Relaxed point defects in Lu3TaO7 (C2221)

Each is one defect in a periodic cell, named by the atoms that it adds and removes. Nearby atoms may have rearranged, and its site needn't be the most stable one. Unless it was free, the lattice is the bulk crystal's, which may come from another functional.

Ti in place of one Lu atom (Lu17O42Ta6Ti, charge +1), loosely relaxed in r2SCAN:
66
Lattice="3.7185 -5.1629 -7.3055 3.7185 5.1629 -7.3055 7.437 0 7.3055" pbc="T T T"
Lu 7.231 -0.041 -10.981
O 7.477 -1.343 -9.175
Lu 5.677 2.756 -9.241
Lu 5.482 -2.291 -9.108
O 11.15 -0.72 -9.13
O 7.367 1.44 -9.06
O 4.961 1.434 -7.671
O 5.976 -3.835 -7.596
O 9.536 1.254 -7.459
Lu 7.689 -0.022 -7.287
Ta 11.119 0.012 -7.296
O 9.568 -1.304 -7.148
O 5.779 4.062 -7.105
O 5.12 -1.276 -7
O 12.415 -1.328 -6.886
O 3.767 -4.012 -5.914
Lu 5.443 2.424 -5.575
Lu 5.707 -2.754 -5.45
Lu 9.183 -2.726 -5.507
O 7.407 -1.477 -5.463
O 3.724 0.715 -5.464
O 11.094 0.777 -5.467
O 7.429 1.286 -5.435
Lu 9.403 2.366 -5.344
O 3.749 3.587 -5.185
O 2.311 -1.353 -4.023
O 9.721 -1.192 -3.967
O 6.28 3.737 -4.039
O 5.172 -1.335 -3.865
O 12.675 -1.276 -3.799
O 9.046 3.918 -3.798
Lu 7.071 -0.048 -3.667
Ta 3.641 0.001 -3.639
Ta 11.177 0.044 -3.638
O 12.835 1.265 -3.6
O 5.96 -3.921 -3.376
O 9.028 -3.861 -3.445
O 5.195 1.245 -3.417
O 2.207 1.259 -3.306
O 10.14 1.548 -3.138
Lu 9.37 -2.331 -1.878
O 7.535 1.477 -1.918
Lu 5.762 2.741 -1.899
Lu 5.401 -2.473 -1.773
O 7.368 -1.332 -1.818
O 3.698 -0.786 -1.813
O 11.153 -0.755 -1.821
Lu 9.21 2.873 -1.668
O 11.22 4.088 -1.654
O 11.17 -3.641 -1.529
O 8.602 -3.735 -0.395
O 5.227 1.217 -0.331
Ti 0.587 0.3 -0.244
Lu 7.683 0.093 -0.052
O 9.595 1.32 -0.142
Ta 3.802 -0.029 0.015
Ta 11.153 0.024 0
O 9.592 -1.238 0.163
O 4.929 -1.455 0.417
Lu 9.123 -2.782 1.673
O 7.41 -1.446 1.784
O 3.734 0.806 1.815
O 7.423 1.341 1.838
Lu 9.431 2.411 1.913
Lu 7.238 -0.052 3.547
Ta 3.74 0.006 3.649

Ti in place of one Lu atom (Lu17O42Ta6Ti, charge -1), loosely relaxed in r2SCAN:
66
Lattice="3.7185 -5.1629 -7.3055 3.7185 5.1629 -7.3055 7.437 0 7.3055" pbc="T T T"
Lu 7.288 -0.068 -11.047
Ta 11.081 0.093 -10.752
Lu 5.814 2.793 -9.186
Lu 5.434 -2.403 -9.114
O 7.402 -1.28 -9.096
O 7.684 1.616 -9.039
O 5.148 1.299 -7.667
O 5.857 -3.874 -7.504
Ta 11.18 0.066 -7.504
O 9.63 1.404 -7.36
Lu 7.687 0.039 -7.25
O 9.59 -1.166 -7.135
O 5.931 3.872 -7.073
O 4.954 -1.371 -6.994
O 3.703 -3.845 -5.516
Lu 5.662 -2.762 -5.491
Lu 9.119 -2.716 -5.534
O 7.39 -1.404 -5.528
O 11.196 0.729 -5.538
O 3.729 0.798 -5.505
Lu 5.435 2.437 -5.48
O 3.697 3.722 -5.517
O 7.42 1.366 -5.401
Lu 9.421 2.462 -5.342
O 2.399 -1.385 -3.989
O 9.751 -1.273 -3.961
O 5.192 -1.209 -3.957
O 12.709 -1.276 -3.881
O 5.901 3.968 -3.869
O 8.931 3.971 -3.826
Lu 7.034 -0.052 -3.651
Ta 11.192 0.018 -3.728
Ta 3.669 -0.01 -3.645
O 8.923 -3.818 -3.466
O 5.873 -3.749 -3.5
O 5.215 1.326 -3.451
O 12.797 1.245 -3.429
O 2.257 1.341 -3.429
O 9.946 1.429 -3.335
O 11.119 -3.695 -1.87
Lu 9.426 -2.368 -1.875
O 11.156 -0.729 -1.858
Ti 5.8 -2.95 -1.79
O 7.199 -1.587 -1.826
O 3.601 -0.543 -1.804
O 7.434 1.276 -1.846
Lu 5.69 2.728 -1.849
Lu 9.2 2.707 -1.762
O 11.205 3.818 -1.847
O 7.485 4.089 -1.835
O 8.929 -3.838 -0.292
O 5.046 1.409 -0.262
O 9.585 1.275 -0.177
Lu 7.557 -0.066 0.04
Lu 0.23 0.017 -0.039
Ta 11.161 0.034 -0.029
O 9.532 -1.244 0.139
Ta 3.752 -0.006 0.083
O 8.812 3.87 0.269
O 5.155 -1.212 0.426
Lu 9.177 -2.792 1.755
O 7.37 1.342 1.783
Lu 9.388 2.402 1.826
O 7.463 -1.443 1.901
O 3.66 0.776 1.895
Lu 7.14 0.027 3.65

Ti in place of one Lu atom (Lu17O42Ta6Ti, charge -3), loosely relaxed in r2SCAN:
66
Lattice="3.7185 -5.1629 -7.3055 3.7185 5.1629 -7.3055 7.437 0 7.3055" pbc="T T T"
Lu 7.224 -0.047 -11.041
Ta 11.084 0.089 -10.74
O 7.417 -1.302 -9.158
Lu 5.827 2.811 -9.186
Lu 5.473 -2.465 -9.147
O 7.697 1.605 -9.143
O 5.375 1.329 -7.56
O 5.808 -3.866 -7.486
Ta 11.142 0.04 -7.393
O 9.65 1.43 -7.368
Lu 7.311 -0.034 -7.246
O 5.285 -1.193 -7.146
O 9.558 -1.164 -7.131
O 5.885 3.914 -7.096
O 3.771 0.835 -5.573
O 3.72 -3.8 -5.517
Lu 5.672 -2.711 -5.538
Lu 9.15 -2.674 -5.491
O 7.424 -1.404 -5.471
Lu 5.427 2.445 -5.484
O 3.685 3.759 -5.511
O 11.173 0.752 -5.448
O 7.372 1.358 -5.419
Lu 9.392 2.401 -5.391
O 2.397 -1.351 -4.017
O 5.236 -1.153 -4.012
O 5.904 4.003 -3.854
O 9.702 -1.28 -3.843
O 12.699 -1.216 -3.834
O 8.928 3.949 -3.848
Ta 3.71 0.014 -3.747
Lu 7.149 -0.011 -3.63
O 8.953 -3.859 -3.48
O 5.98 -3.66 -3.531
O 9.584 1.326 -3.469
O 12.798 1.307 -3.458
O 2.308 1.367 -3.468
Ta 11.136 0.104 -3.426
O 5.244 1.355 -3.437
O 11.143 -3.814 -1.901
Lu 9.426 -2.466 -1.854
O 11.182 3.769 -1.85
Ti 5.821 -2.968 -1.784
O 7.215 -1.591 -1.783
O 11.178 -1.096 -1.825
O 3.592 -0.498 -1.849
O 7.402 1.272 -1.755
Lu 9.22 2.624 -1.779
Lu 5.701 2.772 -1.823
O 7.535 4.106 -1.803
Ta 11.196 0.139 -0.277
O 4.98 1.461 -0.266
O 8.979 -3.913 -0.246
O 9.559 1.283 -0.103
Lu 0.207 0.028 -0.045
O 9.594 -1.249 0.121
Lu 7.663 -0.076 0.06
Ta 3.74 0.015 0.052
O 8.741 3.822 0.339
O 5.073 -1.237 0.413
Lu 9.152 -2.81 1.757
O 7.374 1.326 1.809
O 7.442 -1.458 1.863
O 3.661 0.777 1.881
Lu 9.382 2.436 1.876
Lu 7.11 -0.029 3.632

Ti in place of one Lu atom (Lu17O42Ta6Ti, charge -2, atomic moments summing to 0.8 μB), loosely relaxed in r2SCAN:
66
Lattice="3.7185 -5.1629 -7.3055 3.7185 5.1629 -7.3055 7.437 0 7.3055" pbc="T T T"
Lu 7.31 -0.072 -11.03
Ta 11.071 0.121 -10.703
Lu 5.809 2.796 -9.18
Lu 5.421 -2.394 -9.114
O 7.395 -1.297 -9.078
O 7.648 1.574 -9.012
O 5.092 1.329 -7.672
O 5.841 -3.878 -7.511
Ta 11.189 0.088 -7.549
O 9.654 1.409 -7.3
Lu 7.732 0.04 -7.248
O 9.609 -1.177 -7.135
O 5.922 3.873 -7.071
O 4.958 -1.363 -7.008
O 3.718 -3.842 -5.489
Lu 5.673 -2.757 -5.511
Lu 9.129 -2.726 -5.544
O 7.405 -1.405 -5.529
O 11.228 0.718 -5.537
O 3.712 0.805 -5.508
Lu 5.427 2.443 -5.471
O 3.692 3.728 -5.514
O 7.41 1.369 -5.398
Lu 9.415 2.467 -5.323
O 2.387 -1.379 -3.976
O 9.774 -1.282 -3.982
O 5.175 -1.18 -4.016
O 12.72 -1.276 -3.876
O 5.856 3.99 -3.845
O 8.931 3.978 -3.809
Ta 11.196 0.012 -3.741
Lu 7.024 -0.069 -3.634
Ta 3.661 -0.002 -3.64
O 8.955 -3.811 -3.508
O 5.912 -3.69 -3.531
O 12.799 1.246 -3.42
O 5.207 1.329 -3.445
O 2.257 1.353 -3.432
O 9.947 1.424 -3.34
O 11.126 -3.704 -1.889
Lu 9.392 -2.404 -1.87
O 11.141 -0.733 -1.86
O 7.429 1.28 -1.854
O 11.205 3.824 -1.851
Ti 5.78 -3.002 -1.773
O 7.255 -1.549 -1.833
O 3.609 -0.55 -1.803
Lu 5.684 2.739 -1.848
Lu 9.196 2.71 -1.765
O 7.475 4.049 -1.836
O 5.035 1.405 -0.269
O 9.017 -3.862 -0.241
O 9.565 1.261 -0.188
Lu 7.556 -0.083 0.005
Lu 0.171 0.035 -0.045
Ta 11.146 0.03 -0.032
Ta 3.743 -0.006 0.097
O 9.533 -1.253 0.155
O 8.845 3.869 0.234
O 5.147 -1.211 0.437
Lu 9.181 -2.802 1.773
O 7.38 1.337 1.767
Lu 9.382 2.409 1.807
O 7.46 -1.451 1.902
O 3.658 0.769 1.894
Lu 7.135 0.028 3.637

Ti in place of one Lu atom (Lu17O42Ta6Ti, atomic moments summing to 0.9 μB), loosely relaxed in r2SCAN:
66
Lattice="3.7185 -5.1629 -7.3055 3.7185 5.1629 -7.3055 7.437 0 7.3055" pbc="T T T"
Lu 7.163 -0.097 -11.033
Lu 5.774 2.762 -9.203
Lu 5.444 -2.437 -9.076
O 7.411 -1.293 -9.12
O 11.156 -0.797 -9.143
O 7.631 1.623 -9.146
O 5.207 1.237 -7.652
O 5.893 -3.872 -7.469
O 9.632 1.323 -7.479
Ta 3.739 -0.007 -7.328
Ta 11.179 -0.013 -7.337
Lu 7.703 0.071 -7.299
O 9.574 -1.233 -7.122
O 5.931 3.862 -7.08
O 4.936 -1.416 -6.901
O 3.731 -3.866 -5.471
Lu 9.136 -2.735 -5.538
O 7.383 -1.411 -5.494
O 11.172 0.745 -5.49
O 3.735 0.77 -5.503
Lu 5.45 2.388 -5.531
O 3.696 3.697 -5.516
Lu 5.685 -2.762 -5.378
O 7.448 1.356 -5.432
Lu 9.453 2.401 -5.428
O 2.42 -1.399 -4.039
O 9.751 -1.296 -3.962
O 5.989 3.904 -3.975
O 12.689 -1.306 -3.875
O 8.976 3.882 -3.836
O 5.227 -1.315 -3.726
Ta 3.681 -0.02 -3.668
Ta 11.16 0.001 -3.665
Lu 7.087 -0.041 -3.624
O 9.012 -3.895 -3.493
O 5.226 1.291 -3.467
O 12.756 1.233 -3.443
O 2.259 1.299 -3.4
O 9.91 1.391 -3.294
O 6.247 -3.775 -3.181
Lu 9.418 -2.401 -1.898
O 7.441 1.407 -1.86
Lu 5.702 2.767 -1.875
O 11.137 -3.721 -1.811
Ti 5.601 -2.586 -1.767
O 7.313 -1.448 -1.793
O 11.192 -0.777 -1.839
O 3.501 -0.548 -1.831
Lu 9.174 2.756 -1.764
O 11.197 3.814 -1.824
O 8.798 -3.847 -0.355
O 5.088 1.356 -0.311
O 9.626 1.269 -0.2
Lu 0.33 0.002 -0.015
Ta 3.765 -0.014 -0.01
Lu 7.635 -0.04 0.001
O 9.572 -1.27 0.14
O 5.106 -1.323 0.298
O 8.731 3.789 0.345
Lu 9.182 -2.786 1.73
O 7.457 -1.446 1.846
O 3.682 0.784 1.829
O 7.398 1.334 1.791
Lu 9.409 2.35 1.863
Ta 3.724 -0.013 3.628
Lu 7.2 0.026 3.656

Ti in place of one Lu atom (Lu17O42Ta6Ti, charge +2, atomic moments summing to 0.9 μB), loosely relaxed in r2SCAN:
66
Lattice="3.7185 -5.1629 -7.3055 3.7185 5.1629 -7.3055 7.437 0 7.3055" pbc="T T T"
Lu 7.337 0.118 -10.864
O 7.502 -1.311 -9.173
Lu 5.646 2.779 -9.221
Lu 5.518 -2.277 -9.144
O 11.141 -0.725 -9.137
O 7.356 1.463 -9.022
O 5.973 -3.822 -7.618
O 4.951 1.474 -7.642
O 9.535 1.242 -7.444
Ta 3.739 0.026 -7.315
Lu 7.687 -0.042 -7.262
Ta 11.13 0.009 -7.301
O 9.576 -1.315 -7.142
O 5.186 -1.237 -7.014
O 5.706 4.09 -7.036
O 3.779 -4.01 -5.922
Lu 5.722 -2.736 -5.458
Lu 9.19 -2.728 -5.502
O 3.715 0.727 -5.468
O 11.135 0.786 -5.476
Lu 5.485 2.375 -5.546
O 7.428 -1.47 -5.418
O 7.39 1.297 -5.435
Lu 9.41 2.358 -5.357
O 3.718 3.631 -5.118
O 6.257 3.737 -4.052
O 2.263 -1.332 -4.024
O 9.827 -1.23 -3.98
O 5.148 -1.34 -3.855
O 12.78 -1.269 -3.868
O 9.027 3.914 -3.815
Ta 11.227 0.06 -3.651
Ta 3.618 -0.008 -3.643
Lu 7.052 -0.045 -3.65
O 12.88 1.279 -3.585
O 9.008 -3.871 -3.453
O 5.888 -3.956 -3.383
O 5.177 1.244 -3.418
O 2.201 1.275 -3.336
O 10.162 1.542 -3.166
Lu 9.387 -2.335 -1.899
O 7.531 1.471 -1.927
Lu 5.758 2.742 -1.893
O 7.372 -1.339 -1.832
O 3.647 -0.777 -1.801
O 11.226 -0.741 -1.841
Lu 5.406 -2.469 -1.744
Lu 9.214 2.866 -1.689
O 11.213 4.109 -1.662
O 11.187 -3.613 -1.577
O 8.604 -3.74 -0.419
Ti 0.581 0.346 -0.277
O 5.226 1.195 -0.324
O 9.601 1.305 -0.166
Lu 7.688 0.071 -0.074
Ta 3.79 -0.024 0.029
O 9.629 -1.248 0.141
O 4.881 -1.479 0.409
O 8.704 3.819 0.406
Lu 9.127 -2.78 1.654
O 7.398 -1.448 1.745
O 3.712 0.817 1.817
O 7.44 1.333 1.826
Lu 9.365 2.352 1.872
Lu 7.244 -0.074 3.538
Ta 3.731 0.003 3.648

Ti in place of one Lu atom (Lu17O42Ta6Ti, charge +1), loosely relaxed in HSE06:
66
Lattice="3.7185 -5.1629 -7.3055 3.7185 5.1629 -7.3055 7.437 0 7.3055" pbc="T T T"
Lu 7.146 -0.145 -11.09
Lu 5.739 2.789 -9.207
Lu 5.442 -2.428 -9.085
O 7.407 -1.251 -9.13
O 11.161 -0.793 -9.133
O 7.661 1.746 -9.106
O 5.2 1.239 -7.655
O 9.701 1.372 -7.615
O 5.898 -3.871 -7.483
Ta 11.233 -0.052 -7.305
Ta 3.739 -0.002 -7.327
Lu 7.663 0.035 -7.28
O 9.582 -1.177 -7.101
O 5.927 3.881 -7.09
O 4.943 -1.413 -6.936
O 3.731 -3.869 -5.469
Lu 9.136 -2.713 -5.52
O 7.374 -1.408 -5.517
O 3.744 0.74 -5.501
O 11.13 0.742 -5.506
O 7.463 1.355 -5.457
Lu 5.457 2.401 -5.535
O 3.689 3.682 -5.525
Lu 5.665 -2.745 -5.405
Lu 9.445 2.42 -5.446
O 2.428 -1.382 -4.014
O 5.973 3.943 -3.958
O 9.695 -1.256 -3.922
O 12.645 -1.308 -3.909
O 8.934 3.887 -3.871
O 5.238 -1.317 -3.728
Ta 3.702 -0.016 -3.655
Ta 11.145 0.009 -3.658
Ta 7.459 5.132 -3.654
Lu 7.113 -0.044 -3.63
O 8.983 -3.892 -3.481
O 5.242 1.294 -3.479
O 12.749 1.224 -3.444
O 2.306 1.312 -3.391
O 9.914 1.416 -3.325
O 6.241 -3.74 -3.101
Lu 9.412 -2.406 -1.877
Lu 5.692 2.761 -1.867
O 11.139 -3.706 -1.834
Ti 5.614 -2.658 -1.752
O 7.241 -1.478 -1.773
O 11.183 -0.75 -1.845
O 3.569 -0.548 -1.819
O 7.432 1.394 -1.849
Lu 9.177 2.726 -1.769
O 11.175 3.83 -1.835
O 8.833 -3.878 -0.326
O 5.061 1.385 -0.269
O 9.635 1.262 -0.199
Lu 0.309 0.017 -0.029
Ta 3.747 0.001 0.004
Lu 7.609 -0.041 0.014
O 9.569 -1.267 0.135
O 5.108 -1.322 0.254
O 8.759 3.769 0.329
Lu 9.185 -2.761 1.748
O 7.392 1.34 1.8
O 7.449 -1.44 1.853
O 3.644 0.765 1.865
Lu 9.413 2.321 1.869
Lu 7.19 0.036 3.654

Ti in place of one Lu atom (Lu17O42Ta6Ti, atomic moments summing to 0.9 μB), relaxed in HSE06:
66
Lattice="3.7185 -5.1629 -7.3055 3.7185 5.1629 -7.3055 7.437 0 7.3055" pbc="T T T"
Lu 7.171 -0.083 -11.028
Lu 5.765 2.762 -9.199
Lu 5.443 -2.437 -9.074
O 7.414 -1.292 -9.119
O 11.16 -0.78 -9.136
O 7.627 1.614 -9.146
O 5.189 1.236 -7.65
O 5.897 -3.875 -7.458
O 9.644 1.309 -7.501
Ta 3.735 -0.009 -7.32
Ta 11.179 -0.016 -7.32
Lu 7.703 0.066 -7.305
O 9.581 -1.235 -7.121
O 5.934 3.862 -7.082
O 4.925 -1.419 -6.904
O 3.725 -3.866 -5.475
Lu 9.146 -2.735 -5.534
O 7.39 -1.422 -5.488
O 11.167 0.732 -5.487
O 3.731 0.758 -5.499
Lu 5.451 2.393 -5.527
O 3.704 3.699 -5.51
Lu 5.689 -2.769 -5.375
O 7.449 1.346 -5.442
Lu 9.441 2.409 -5.435
O 2.426 -1.393 -4.035
O 9.766 -1.296 -3.953
O 6.017 3.891 -3.965
O 12.691 -1.294 -3.868
O 8.966 3.884 -3.845
O 5.223 -1.303 -3.721
Ta 3.681 -0.014 -3.668
Ta 11.163 0.002 -3.656
Lu 7.094 -0.041 -3.625
O 9.009 -3.897 -3.49
O 5.222 1.288 -3.466
O 12.754 1.236 -3.446
O 2.269 1.305 -3.404
O 9.915 1.389 -3.307
O 6.233 -3.763 -3.231
Lu 9.41 -2.408 -1.892
O 7.442 1.408 -1.855
Lu 5.705 2.764 -1.872
O 11.14 -3.719 -1.809
Ti 5.591 -2.578 -1.768
O 7.311 -1.443 -1.797
O 11.188 -0.76 -1.835
O 3.498 -0.536 -1.831
Lu 9.179 2.751 -1.77
O 11.19 3.82 -1.826
O 8.784 -3.847 -0.345
O 5.084 1.35 -0.302
O 9.638 1.271 -0.2
Lu 0.325 -0.002 -0.012
Ta 3.759 -0.014 -0.007
Lu 7.634 -0.035 0
O 9.569 -1.264 0.137
O 5.1 -1.335 0.257
O 8.736 3.792 0.335
Lu 9.181 -2.776 1.732
O 7.45 -1.447 1.84
O 3.694 0.742 1.835
O 7.407 1.332 1.796
Lu 9.412 2.364 1.865
Ta 3.724 -0.007 3.642
Lu 7.198 0.024 3.656

Ti in place of one Lu atom (Lu17O42Ta6Ti, charge -1), loosely relaxed in HSE06:
66
Lattice="3.7185 -5.1629 -7.3055 3.7185 5.1629 -7.3055 7.437 0 7.3055" pbc="T T T"
Lu 7.293 -0.071 -11.044
Ta 11.08 0.096 -10.749
Lu 5.821 2.789 -9.186
Lu 5.44 -2.41 -9.114
O 7.403 -1.281 -9.098
O 7.704 1.613 -9.043
O 5.145 1.296 -7.659
O 5.859 -3.876 -7.5
Ta 11.171 0.065 -7.498
O 9.636 1.402 -7.36
Lu 7.686 0.037 -7.254
O 9.588 -1.164 -7.135
O 5.941 3.873 -7.076
O 4.944 -1.369 -7.001
O 3.7 -3.85 -5.517
Lu 5.659 -2.757 -5.498
Lu 9.124 -2.711 -5.532
O 7.39 -1.406 -5.524
O 11.196 0.712 -5.538
O 3.727 0.784 -5.506
Lu 5.435 2.443 -5.477
O 3.699 3.724 -5.518
O 7.413 1.359 -5.407
Lu 9.411 2.46 -5.342
O 2.405 -1.383 -3.987
O 9.765 -1.271 -3.955
O 5.187 -1.204 -3.957
O 12.705 -1.275 -3.876
O 5.915 3.972 -3.867
O 8.924 3.975 -3.827
Ta 11.197 0.022 -3.726
Lu 7.033 -0.051 -3.65
Ta 3.668 -0.007 -3.646
O 8.919 -3.82 -3.465
O 5.883 -3.747 -3.507
O 5.208 1.325 -3.451
O 12.8 1.24 -3.43
O 2.262 1.339 -3.434
O 9.956 1.429 -3.34
O 11.117 -3.693 -1.869
Lu 9.42 -2.368 -1.873
O 11.157 -0.712 -1.857
Ti 5.822 -2.973 -1.793
O 7.194 -1.587 -1.826
O 3.606 -0.528 -1.804
O 7.43 1.279 -1.845
Lu 5.694 2.731 -1.848
Lu 9.193 2.703 -1.763
O 11.204 3.816 -1.842
O 7.489 4.11 -1.833
O 8.911 -3.84 -0.292
O 5.041 1.409 -0.256
O 9.595 1.277 -0.177
Lu 7.551 -0.063 0.037
Lu 0.23 0.015 -0.042
Ta 11.157 0.037 -0.027
O 9.533 -1.241 0.139
Ta 3.749 0.001 0.082
O 8.796 3.873 0.266
O 5.145 -1.212 0.413
Lu 9.172 -2.789 1.759
O 7.372 1.336 1.791
Lu 9.387 2.409 1.823
O 7.453 -1.444 1.895
O 3.66 0.759 1.9
Lu 7.143 0.019 3.656

Ti in place of one Lu atom (Lu17O42Ta6Ti, charge -2, atomic moments summing to 0.9 μB), loosely relaxed in HSE06:
66
Lattice="3.7185 -5.1629 -7.3055 3.7185 5.1629 -7.3055 7.437 0 7.3055" pbc="T T T"
Lu 7.309 -0.056 -11.007
Ta 11.077 0.122 -10.716
Lu 5.806 2.78 -9.17
Lu 5.426 -2.409 -9.114
O 7.397 -1.315 -9.084
O 7.598 1.513 -9.027
O 5.087 1.329 -7.645
O 5.846 -3.89 -7.502
Ta 11.177 0.097 -7.535
Lu 7.724 0.036 -7.255
O 9.622 1.387 -7.31
O 9.617 -1.179 -7.147
O 5.947 3.864 -7.068
O 4.969 -1.357 -7.012
O 3.707 -3.839 -5.492
Lu 5.673 -2.763 -5.505
Lu 9.136 -2.724 -5.547
O 7.408 -1.413 -5.511
O 11.226 0.708 -5.542
O 3.704 0.787 -5.502
Lu 5.425 2.448 -5.469
O 3.696 3.73 -5.509
O 7.403 1.367 -5.403
Lu 9.404 2.464 -5.337
O 2.376 -1.369 -3.968
O 9.807 -1.295 -3.988
O 5.17 -1.187 -3.993
O 12.717 -1.27 -3.867
O 5.888 3.994 -3.843
O 8.929 3.974 -3.81
Ta 11.198 0.015 -3.738
Lu 7.031 -0.061 -3.629
Ta 3.656 -0.002 -3.639
O 8.945 -3.826 -3.497
O 5.901 -3.709 -3.525
O 12.785 1.249 -3.429
O 2.261 1.346 -3.434
O 5.192 1.326 -3.443
O 9.944 1.414 -3.35
O 11.13 -3.708 -1.884
Lu 9.394 -2.389 -1.877
O 11.147 -0.71 -1.858
O 7.421 1.32 -1.851
Ti 5.752 -2.951 -1.778
O 7.34 -1.472 -1.845
O 3.617 -0.551 -1.804
Lu 5.689 2.739 -1.846
Lu 9.191 2.71 -1.77
O 11.199 3.825 -1.844
O 7.483 4.098 -1.835
O 8.996 -3.868 -0.253
O 5.033 1.398 -0.264
O 9.584 1.26 -0.194
Lu 7.577 -0.08 -0.007
Lu 0.155 0.03 -0.042
Ta 11.148 0.027 -0.025
Ta 3.737 -0.007 0.093
O 9.558 -1.257 0.165
O 8.838 3.874 0.228
O 5.139 -1.225 0.397
Lu 9.174 -2.794 1.779
O 7.386 1.337 1.777
Lu 9.381 2.422 1.808
O 7.451 -1.452 1.879
O 3.665 0.754 1.894
Lu 7.149 0.017 3.64

Ti in place of one Lu atom (Lu17O42Ta6Ti, charge -3), loosely relaxed in HSE06:
66
Lattice="3.7185 -5.1629 -7.3055 3.7185 5.1629 -7.3055 7.437 0 7.3055" pbc="T T T"
Lu 7.224 -0.049 -11.041
Ta 11.082 0.091 -10.744
O 7.415 -1.3 -9.158
Lu 5.831 2.804 -9.185
Lu 5.471 -2.47 -9.147
O 7.714 1.597 -9.137
O 5.365 1.325 -7.562
O 5.811 -3.869 -7.483
Ta 11.137 0.04 -7.384
O 9.665 1.432 -7.369
Lu 7.309 -0.039 -7.25
O 5.269 -1.193 -7.149
O 9.56 -1.158 -7.131
O 5.897 3.912 -7.098
O 3.771 0.82 -5.572
O 3.717 -3.805 -5.519
Lu 5.665 -2.703 -5.544
Lu 9.154 -2.663 -5.485
O 7.419 -1.405 -5.472
Lu 5.426 2.444 -5.485
O 3.688 3.756 -5.513
O 11.175 0.741 -5.446
O 7.372 1.352 -5.424
Lu 9.389 2.404 -5.395
O 2.407 -1.349 -4.011
O 5.231 -1.155 -4.001
O 5.916 4.003 -3.851
O 9.706 -1.271 -3.836
O 12.697 -1.215 -3.829
O 8.918 3.951 -3.848
Ta 3.714 0.018 -3.748
Lu 7.148 -0.016 -3.628
O 8.942 -3.859 -3.478
O 5.986 -3.664 -3.537
O 9.593 1.325 -3.475
O 12.795 1.305 -3.458
O 2.312 1.364 -3.472
Ta 11.14 0.102 -3.426
O 5.24 1.357 -3.44
O 11.14 -3.814 -1.899
Lu 9.424 -2.466 -1.855
Ti 5.84 -2.989 -1.789
O 7.213 -1.594 -1.785
O 11.178 -1.086 -1.827
O 3.595 -0.483 -1.849
O 7.4 1.278 -1.758
Lu 9.219 2.621 -1.78
Lu 5.699 2.772 -1.821
O 11.182 3.771 -1.85
O 7.537 4.127 -1.801
Ta 11.192 0.135 -0.275
O 4.974 1.466 -0.256
O 8.966 -3.915 -0.246
O 9.566 1.283 -0.102
Lu 0.209 0.026 -0.046
O 9.591 -1.244 0.115
Lu 7.659 -0.073 0.059
Ta 3.739 0.021 0.052
O 8.733 3.827 0.335
O 5.07 -1.231 0.401
Lu 9.153 -2.805 1.759
O 7.372 1.324 1.813
O 7.44 -1.457 1.864
O 3.661 0.763 1.883
Lu 9.379 2.441 1.876
Lu 7.106 -0.028 3.634
